Relaxed structures: Pm-3m HoMg(110) on Fd-3m TiW(110) [bcc (110)]

4 cells of HoMg(110) on 3 of TiW(110), with [001] along [1-1-2]; the film is strained by +3.2% and +3.2% in the plane and −1.4% along its normal. The learned potential PET-MAD placed the film on the substrate, for up to three pairs of terminations. DFT then relaxed up to 6 Å on each side of the interface, with the rest of the substrate held and the rest of the film rigid, and the same atoms of each slab alone.

The interface (20 Ho, 20 Mg, 36 Ti and 36 W atoms), relaxed in r2SCAN+rVV10:
112
Lattice="4.4839 6.3411 0 -8.9677 6.3411 0 0 0 38.4" pbc="T T F"
Ti -2.241 3.147 6.956
Ti -4.483 4.777 6.958
Ti 0.001 4.777 6.958
Ti -6.725 9.488 6.956
Ti -2.241 9.488 6.956
Ti -4.483 11.118 6.958
W 0 1.574 7.141
W -6.725 6.344 7.136
W -2.241 6.344 7.136
W 2.243 6.344 7.136
W -4.484 7.915 7.141
W 0 7.915 7.141
Ti -2.243 1.586 9.239
W -4.485 3.178 9.199
W -0.001 3.178 9.199
W -2.242 4.745 9.199
W 2.242 4.745 9.199
Ti -4.485 6.337 9.241
Ti -0.001 6.337 9.241
Ti -6.726 7.927 9.239
Ti -2.242 7.927 9.239
W -4.485 9.519 9.199
W -2.242 11.087 9.199
Ti -4.485 12.678 9.241
W 0 1.585 11.46
Ti -2.242 3.171 11.46
Ti 2.242 3.171 11.46
Ti -4.484 4.756 11.46
Ti 0 4.756 11.46
W -6.726 6.341 11.46
W -2.242 6.341 11.46
W 2.242 6.341 11.46
W -4.484 7.926 11.46
W 0 7.926 11.46
Ti -2.242 9.512 11.46
Ti -4.484 11.097 11.46
W -4.493 3.181 13.684
W 0 3.164 13.686
W 2.243 4.744 13.688
W -6.727 4.763 13.694
W -2.237 4.755 13.685
Ti -4.472 6.348 13.718
Ti 0.014 6.34 13.716
Ti 4.47 6.342 13.711
Ti -6.721 7.92 13.707
Ti -2.245 7.934 13.718
Ti 2.223 7.934 13.72
W -4.487 9.516 13.692
W -0.003 1.585 15.918
Ti 0.009 4.743 15.912
Ti -4.489 4.788 15.941
W -6.724 6.343 15.939
W -2.232 6.353 15.93
W -4.473 7.924 15.937
W -0.006 7.929 15.918
Ti -6.724 9.505 15.934
Ti -4.497 11.08 15.925
Ti -2.233 3.158 15.952
W 2.221 6.348 15.957
Ti -2.269 9.543 15.953
W -4.501 3.329 17.995
Ti 4.39 6.341 18.006
W 0.083 3.198 18.071
W -2.223 4.634 18.053
W 2.251 4.708 18.147
Ti -0.064 6.209 18.127
Ti -6.696 7.838 18.1
Ti -2.106 8.05 18.149
W -4.53 9.557 18.122
Ti -4.326 6.422 18.243
W -2.306 11.105 18.168
Ti 2.096 7.926 18.286
Mg -0.984 2.534 20.725
Mg 1.388 5.95 20.718
Mg -3.24 8.968 20.704
Ho -6.601 9.114 20.724
Mg -5.605 5.784 20.759
Ho -2.066 5.752 20.758
Ho 0.077 9 20.765
Ho -4.35 12.026 20.779
Mg -3.22 4.221 23.433
Ho 0.178 4.224 23.405
Mg -7.694 7.395 23.366
Ho -4.339 7.383 23.394
Mg -0.982 7.376 23.418
Ho 2.389 7.401 23.413
Mg -5.472 10.55 23.426
Ho -2.133 10.54 23.433
Mg -0.968 2.624 26.039
Mg -5.452 5.794 26.039
Ho -2.089 5.794 26.039
Mg 1.274 5.794 26.039
Ho -6.573 8.965 26.039
Mg -3.21 8.965 26.039
Ho 0.153 8.965 26.039
Ho -4.331 12.135 26.039
Mg -3.203 4.207 28.649
Mg -7.687 7.378 28.649
Mg -0.961 7.378 28.649
Mg -5.445 10.549 28.649
Ho 0.155 4.206 28.728
Ho -4.329 7.376 28.728
Ho 2.397 7.376 28.728
Ho -2.087 10.547 28.728
Ho -2.083 5.786 31.201
Ho -6.567 8.957 31.201
Ho 0.159 8.957 31.201
Ho -4.325 12.127 31.201
Mg -0.956 2.619 31.368
Mg -5.44 5.789 31.368
Mg 1.286 5.789 31.368
Mg -3.198 8.96 31.368

The strained slab of Pm-3m HoMg(110) alone (20 Ho and 20 Mg atoms), relaxed in r2SCAN+rVV10:
40
Lattice="4.4839 6.3411 0 -8.9677 6.3411 0 0 0 24" pbc="T T F"
Mg -0.984 2.634 6.669
Mg -5.467 5.806 6.669
Mg 1.258 5.806 6.668
Mg -3.226 8.975 6.669
Ho -2.104 5.806 6.93
Ho -6.589 8.976 6.93
Ho 0.136 8.976 6.93
Ho -4.346 12.146 6.93
Ho 0.136 4.221 9.296
Ho -4.349 7.392 9.296
Ho 2.376 7.392 9.296
Ho -2.107 10.562 9.296
Mg -3.227 4.221 9.45
Mg -7.712 7.392 9.45
Mg -5.469 10.563 9.45
Mg -0.986 7.392 9.45
Mg -0.991 2.639 12.004
Mg -5.475 5.81 12.004
Ho -2.112 5.81 12.004
Mg 1.251 5.81 12.004
Ho -6.596 8.98 12.004
Mg -3.233 8.98 12.004
Ho 0.13 8.98 12.004
Ho -4.354 12.151 12.004
Mg -3.226 4.223 14.614
Mg -7.709 7.394 14.614
Mg -0.984 7.394 14.614
Mg -5.468 10.564 14.614
Ho 0.132 4.221 14.693
Ho -4.352 7.392 14.693
Ho 2.374 7.392 14.693
Ho -2.11 10.563 14.693
Ho -2.106 5.802 17.166
Ho -6.59 8.972 17.166
Ho 0.136 8.972 17.166
Ho -4.348 12.143 17.166
Mg -0.979 2.635 17.333
Mg -5.463 5.805 17.333
Mg 1.263 5.805 17.333
Mg -3.221 8.976 17.333
